Relaxed structures: Al0.3125Ga0.6875As/Al0.1875Ga0.8125As on GaP0.5625Sb0.4375(001)

Each layer is strained to the substrate's lattice, and an alloy is one quasirandom cell.

Bulk Al0.3125Ga0.6875As, strained in its (001) plane (5 Al, 16 As and 11 Ga atoms), relaxed in r2SCAN+rVV10:
32
Lattice="8.1034 0 0 0 8.1034 0 0 0 11.1727" pbc="T T T"
Al 4.054 0 0.702
Al 8.101 -0.001 0.698
Ga 4.053 4.053 0.698
Al 8.101 4.053 0.695
As 2.026 0 2.091
As 6.078 0 2.095
As 2.024 4.052 2.093
As 6.079 4.051 2.096
Ga 2.027 2.026 3.496
Al 6.076 2.025 3.492
Ga 2.028 6.078 3.494
Ga 6.077 6.077 3.493
As 4.053 2.026 4.889
As 8.102 2.027 4.888
As -0.001 6.076 4.888
As 4.053 6.077 4.889
Ga 0.002 4.053 6.285
Ga 4.049 4.053 6.285
Ga 0.002 8.103 6.285
Ga 4.05 8.102 6.284
As 2.027 0 7.683
As 6.077 -0.001 7.68
As 2.026 4.052 7.682
As 6.077 4.052 7.678
Al 2.025 2.028 9.077
Ga 6.077 2.027 9.076
Ga 2.026 6.076 9.074
Ga 6.078 6.076 9.076
As 0.001 2.025 10.476
As 4.05 2.024 10.475
As 0.002 6.078 10.476
As 4.051 6.079 10.475

Bulk Al0.1875Ga0.8125As, strained in its (001) plane (Al0.1875Ga0.8125As), relaxed in r2SCAN+rVV10:
{"group": "Pmm2", "cell": {"a": 8.103, "b": 8.103, "c": 11.163}, "sites": [["Al", "1a", 0, 0, 0.0625], ["Al", "1a", 0, 0, 0.5622], ["Al", "1b", 0, 0.5, 0.5622], ["As", "2e", 0.2498, 0, 0.6874], ["As", "2e", 0.25, 0, 0.1873], ["As", "2f", 0.2499, 0.5, 0.6872], ["As", "2f", 0.2502, 0.5, 0.1874], ["As", "2g", 0, 0.2499, 0.9376], ["As", "2g", 0, 0.25, 0.4377], ["As", "2h", 0.5, 0.25, 0.9377], ["As", "2h", 0.5, 0.2501, 0.4377], ["Ga", "1b", 0, 0.5, 0.0624], ["Ga", "1c", 0.5, 0, 0.0626], ["Ga", "1c", 0.5, 0, 0.5627], ["Ga", "1d", 0.5, 0.5, 0.0625], ["Ga", "1d", 0.5, 0.5, 0.5627], ["Ga", "4i", 0.2502, 0.25, 0.3124], ["Ga", "4i", 0.2503, 0.2502, 0.8126]]}

A superlattice of the two layers (13 Al, 48 As and 35 Ga atoms), relaxed in r2SCAN:
96
Lattice="8.1034 0 0 0 8.1034 0 0 0 33.5038" pbc="T T T"
Ga 4.051 4.053 0.702
Al 8.102 4.053 0.697
Al -0.001 8.102 0.701
Al 4.053 8.102 0.707
As 2.025 0 2.093
As 6.079 0.002 2.096
As 6.08 4.049 2.097
As 2.023 4.051 2.095
Ga 2.027 2.026 3.497
Al 6.076 2.025 3.494
Ga 2.028 6.077 3.494
Ga 6.077 6.077 3.493
As 4.053 2.026 4.889
As 8.102 2.027 4.888
As 0 6.077 4.889
As 4.053 6.078 4.89
Ga 0.003 -0.001 6.285
Ga 0.002 4.053 6.286
Ga 4.049 4.053 6.286
Ga 4.049 8.103 6.285
As 2.027 0.001 7.685
As 6.077 0 7.68
As 2.026 4.051 7.684
As 6.078 4.052 7.68
Al 2.025 2.028 9.079
Ga 6.077 2.027 9.077
Ga 2.026 6.077 9.075
Ga 6.078 6.076 9.077
As 0.001 2.025 10.477
As 4.05 2.023 10.475
As 0.001 6.079 10.478
As 4.051 6.08 10.476
Al 4.055 0 11.875
Al 8.101 -0.001 11.87
Ga 4.053 4.053 11.868
Al 8.1 4.053 11.866
As 2.025 0 13.261
As 6.079 0.001 13.266
As 2.024 4.052 13.261
As 6.078 4.05 13.265
Ga 2.027 2.027 14.663
Al 6.077 2.027 14.662
Ga 2.027 6.076 14.661
Ga 6.077 6.075 14.662
As 4.053 2.026 16.057
As 8.102 2.025 16.058
As 0.001 6.079 16.06
As 4.051 6.078 16.059
Al 0.002 0.001 17.455
Ga 4.05 0 17.455
Ga 0.001 4.052 17.453
Ga 4.05 4.051 17.453
As 6.078 0 18.846
As 2.027 4.053 18.85
As 6.076 4.052 18.848
As 2.026 8.102 18.848
Ga 2.028 2.025 20.245
Ga 6.076 2.026 20.245
Ga 2.027 6.078 20.246
Ga 6.076 6.078 20.245
As 0 2.026 21.645
As 4.052 2.027 21.643
As 0 6.078 21.645
As 4.052 6.077 21.643
Al 0 0 23.034
Ga 4.052 0 23.04
Al 0 4.052 23.033
Ga 4.052 4.052 23.04
As 2.024 0 24.431
As 6.08 0 24.431
As 2.025 4.052 24.43
As 6.079 4.052 24.43
Ga 2.029 2.027 25.829
Ga 6.075 2.027 25.829
Ga 2.029 6.076 25.829
Ga 6.075 6.076 25.829
As 0 2.024 27.226
As 4.052 2.026 27.227
As 0 6.079 27.226
As 4.052 6.078 27.228
Al 0 0 28.622
Ga 4.052 0 28.624
Ga 0 4.052 28.618
Ga 4.052 4.052 28.621
As 2.026 0 30.016
As 6.078 0 30.016
As 2.026 4.051 30.015
As 6.078 4.052 30.015
Ga 2.027 2.027 31.413
Ga 6.076 2.027 31.413
Ga 2.028 6.076 31.412
Ga 6.076 6.076 31.413
As 0 2.025 32.814
As 4.052 2.025 32.814
As 0.001 6.078 32.813
As 4.051 6.078 32.813
